Relaxed structures from a DFT study of Ru(cyclo[CCHCHCHCH]) adsorbed on Ru/Si-terminated CsCl-type RuSi(110)

They can include metastable forms and reference structures, such as a clean host or a free molecule. Learned potentials proposed many of the starting structures, and made any amorphous part.

A slab (C5H4Ru33Si32), relaxed in rev-vdW-DF2 with the first 32 atoms held:
74
Lattice="10.1525 0 0 -3.3842 9.5719 0 0 0 25" pbc="T T F"
Ru 0.846 1.196 6
Si 3.384 1.196 6
Ru 5.922 1.196 6
Si 8.46 1.196 6
Si 0 3.59 6
Ru 2.538 3.59 6
Si 5.076 3.59 6
Ru 7.614 3.59 6
Ru -0.846 5.982 6
Si 1.692 5.982 6
Ru 4.23 5.982 6
Si 6.768 5.982 6
Si -1.692 8.375 6
Ru 0.846 8.375 6
Si 3.384 8.375 6
Ru 5.922 8.375 6
Si 0 0 8.072
Ru 2.538 0 8.072
Si 5.076 0 8.072
Ru 7.614 0 8.072
Ru -0.846 2.393 8.072
Si 1.692 2.393 8.072
Ru 4.23 2.393 8.072
Si 6.768 2.393 8.072
Si -1.692 4.786 8.072
Ru 0.846 4.786 8.072
Si 3.384 4.786 8.072
Ru 5.922 4.786 8.072
Ru -2.538 7.179 8.072
Si 0 7.179 8.072
Ru 2.538 7.179 8.072
Si 5.076 7.179 8.072
Ru 0.838 1.201 10.098
Ru 5.884 1.224 10.124
Ru 2.574 3.565 10.132
Ru 7.615 3.582 10.083
Ru -0.835 5.975 10.09
Ru 4.224 5.989 10.097
Ru 0.854 8.378 10.083
Ru 5.917 8.38 10.078
Si 3.373 1.183 10.201
Si 8.454 1.198 10.182
Si -0.009 3.58 10.185
Si 5.086 3.604 10.2
Si 1.697 5.994 10.185
Si 6.777 5.995 10.157
Si -1.7 8.364 10.158
Si 3.381 8.381 10.182
Ru 9.27 2.396 12.137
Ru 5.98 4.829 12.104
Ru -2.531 7.175 12.111
Ru 2.523 7.212 12.138
Ru -0.866 9.505 12.106
Ru 4.238 9.567 12.116
Si 5.079 0.035 12.249
Si 6.737 2.38 12.249
Ru 0.879 4.763 12.163
Si 1.57 2.186 12.261
Ru 4.25 2.381 12.272
Si -1.619 4.821 12.27
Si 3.537 4.968 12.254
Si -0.008 7.098 12.272
Si 5.108 7.217 12.331
Si 6.744 9.531 12.329
Ru 2.328 3.742 13.945
C 4.053 2.529 14.336
H 2.511 0.935 14.803
H 5.037 4.522 14.783
C 2.923 1.918 15.026
C 4.251 3.804 15.017
C 2.41 2.823 16.008
C 3.231 3.989 16.002
H 1.538 2.658 16.638
H 3.096 4.871 16.625

A slab (C5H4Ru33Si32), relaxed in rev-vdW-DF2 with the first 32 atoms held:
74
Lattice="10.1525 0 0 -3.3842 9.5719 0 0 0 25" pbc="T T F"
Ru 0.846 1.196 6
Si 3.384 1.196 6
Ru 5.922 1.196 6
Si 8.46 1.196 6
Si 0 3.59 6
Ru 2.538 3.59 6
Si 5.076 3.59 6
Ru 7.614 3.59 6
Ru -0.846 5.982 6
Si 1.692 5.982 6
Ru 4.23 5.982 6
Si 6.768 5.982 6
Si -1.692 8.375 6
Ru 0.846 8.375 6
Si 3.384 8.375 6
Ru 5.922 8.375 6
Si 0 0 8.072
Ru 2.538 0 8.072
Si 5.076 0 8.072
Ru 7.614 0 8.072
Ru -0.846 2.393 8.072
Si 1.692 2.393 8.072
Ru 4.23 2.393 8.072
Si 6.768 2.393 8.072
Si -1.692 4.786 8.072
Ru 0.846 4.786 8.072
Si 3.384 4.786 8.072
Ru 5.922 4.786 8.072
Ru -2.538 7.179 8.072
Si 0 7.179 8.072
Ru 2.538 7.179 8.072
Si 5.076 7.179 8.072
Ru 0.852 1.189 10.097
Ru 5.912 1.204 10.09
Ru 2.502 3.613 10.132
Ru 7.614 3.597 10.083
Ru -0.807 5.955 10.124
Ru 4.238 5.977 10.098
Ru 0.839 8.373 10.083
Ru 5.927 8.37 10.078
Si 3.379 1.184 10.185
Si 8.452 1.184 10.157
Si -0.01 3.575 10.2
Si 5.085 3.599 10.185
Si 1.703 5.996 10.201
Si 6.775 5.981 10.182
Si -1.689 8.37 10.182
Si 3.392 8.386 10.158
Ru 7.608 0.004 12.111
Ru 9.249 2.35 12.105
Ru 5.959 4.783 12.138
Ru 2.559 7.246 12.107
Ru 7.607 7.184 12.116
Ru -0.831 9.539 12.138
Ru 4.199 2.416 12.162
Si -1.66 4.799 12.25
Si -0.002 7.144 12.25
Si 5.085 0.081 12.272
Si 1.539 2.211 12.253
Si 6.696 2.358 12.27
Ru 0.827 4.798 12.273
Si 3.507 4.993 12.262
Si 5.101 7.221 12.33
Si 6.737 9.534 12.33
Ru 2.75 3.433 13.945
C 1.027 4.647 14.338
H 0.041 2.654 14.782
H 2.574 6.238 14.807
C 0.827 3.371 15.017
C 2.158 5.256 15.03
C 1.847 3.183 16.002
C 2.669 4.348 16.011
H 1.98 2.3 16.623
H 3.542 4.51 16.639

A slab (C5H4Ru33Si32), relaxed in rev-vdW-DF2 with the first 32 atoms held:
74
Lattice="10.1525 0 0 -3.3842 9.5719 0 0 0 25" pbc="T T F"
Ru 0.846 1.196 6
Si 3.384 1.196 6
Ru 5.922 1.196 6
Si 8.46 1.196 6
Si 0 3.59 6
Ru 2.538 3.59 6
Si 5.076 3.59 6
Ru 7.614 3.59 6
Ru -0.846 5.982 6
Si 1.692 5.982 6
Ru 4.23 5.982 6
Si 6.768 5.982 6
Si -1.692 8.375 6
Ru 0.846 8.375 6
Si 3.384 8.375 6
Ru 5.922 8.375 6
Si 0 0 8.072
Ru 2.538 0 8.072
Si 5.076 0 8.072
Ru 7.614 0 8.072
Ru -0.846 2.393 8.072
Si 1.692 2.393 8.072
Ru 4.23 2.393 8.072
Si 6.768 2.393 8.072
Si -1.692 4.786 8.072
Ru 0.846 4.786 8.072
Si 3.384 4.786 8.072
Ru 5.922 4.786 8.072
Ru -2.538 7.179 8.072
Si 0 7.179 8.072
Ru 2.538 7.179 8.072
Si 5.076 7.179 8.072
Ru 0.829 1.16 10.094
Ru 5.908 1.197 10.069
Ru 2.518 3.566 10.096
Ru 7.6 3.59 10.094
Ru -0.902 5.994 10.132
Ru 4.222 5.965 10.095
Ru 0.851 8.348 10.069
Ru 5.934 8.329 10.111
Si 3.4 1.216 10.176
Si 8.452 1.232 10.183
Si 0 3.584 10.205
Si 5.082 3.604 10.182
Si 1.697 5.978 10.185
Si 6.762 5.979 10.187
Si -1.667 8.376 10.227
Si 3.373 8.367 10.161
Ru 2.644 0.034 12.105
Ru 7.567 0.002 12.084
Ru 4.278 2.446 12.124
Ru 0.851 4.799 12.127
Ru 5.947 4.831 12.134
Ru 2.56 7.191 12.129
Si 6.637 9.56 12.138
Si 5.067 0.012 12.233
Ru -0.832 2.423 12.151
Si 0.027 7.184 12.205
Si 6.826 2.421 12.27
Si -1.69 4.803 12.296
Si 3.389 4.817 12.269
Si 5.069 7.178 12.258
Ru -2.516 7.279 12.306
Si 1.775 2.498 12.426
Ru 0.883 0.924 14.012
C -2.602 8.261 14.225
H 5.36 8.671 14.698
H -0.405 8.495 14.756
C -1.438 8.775 14.94
C 6.408 8.86 14.928
C 1.529 0.103 15.965
C 0.092 0.151 15.959
H 2.186 0.646 16.642
H 9.617 0.741 16.623
